Relaxed structures: Fm-3m Al(111) on P6222 NbGe2(0001)

3 cells of Al(111) on 1 of NbGe2(0001), with [11-2] along [11-20]; the film is strained by +1.8% and +1.8% in the plane and −1.2% along its normal. The learned potential PET-MAD placed the film on the substrate, for up to three pairs of terminations. DFT then relaxed up to 6 Å on each side of the interface, with the rest of the substrate held and the rest of the film rigid, and the same atoms of each slab alone.

The interface (Al18Ge12Nb6), relaxed in r2SCAN+rVV10:
36
Lattice="4.9569 0 0 -2.4785 4.2928 0 0 0 38.4" pbc="T T F"
Ge 2.458 2.823 6.75
Ge 0.006 1.468 6.757
Nb 2.479 0 6.982
Ge 3.76 0.718 9.085
Nb 1.235 2.145 9.133
Ge -1.288 3.57 9.079
Ge 1.214 0.701 11.35
Nb -1.239 2.146 11.35
Ge 1.265 3.592 11.35
Nb 2.48 0.003 13.609
Ge 0.001 1.404 13.612
Ge 2.481 2.896 13.612
Ge 3.755 0.696 15.859
Nb 1.244 2.153 15.87
Ge -1.273 3.608 15.858
Nb -1.228 2.158 18.039
Ge 1.239 0.727 18.18
Ge 1.215 3.581 18.179
Al 2.883 0.758 20.348
Al 0.346 2.135 20.362
Al 2.87 3.528 20.352
Al 4.535 0.698 22.624
Al 2.04 2.14 22.611
Al -0.432 3.573 22.62
Al 1.211 0.699 24.905
Al 3.689 2.13 24.905
Al 1.211 3.561 24.905
Al 2.863 0.699 27.173
Al 0.385 2.13 27.173
Al 2.863 3.561 27.173
Al 4.52 0.695 29.439
Al 2.041 2.126 29.439
Al -0.437 3.557 29.439
Al 1.216 0.689 31.733
Al 3.695 2.12 31.733
Al 1.216 3.551 31.733

The strained slab of Fm-3m Al(111) alone (Al18), relaxed in r2SCAN+rVV10:
18
Lattice="4.9569 0 0 -2.4785 4.2928 0 0 0 25.6" pbc="T T F"
Al 2.894 0.742 7.055
Al 0.415 2.173 7.055
Al -2.063 3.604 7.055
Al 4.531 0.719 9.368
Al 2.053 2.15 9.368
Al -0.426 3.581 9.368
Al 1.226 0.716 11.666
Al 3.704 2.147 11.666
Al 1.226 3.578 11.666
Al 2.878 0.716 13.934
Al 0.4 2.147 13.934
Al 2.878 3.578 13.934
Al 4.535 0.712 16.2
Al 2.057 2.143 16.2
Al -0.422 3.574 16.2
Al 1.231 0.706 18.494
Al 3.71 2.137 18.494
Al 1.232 3.568 18.494
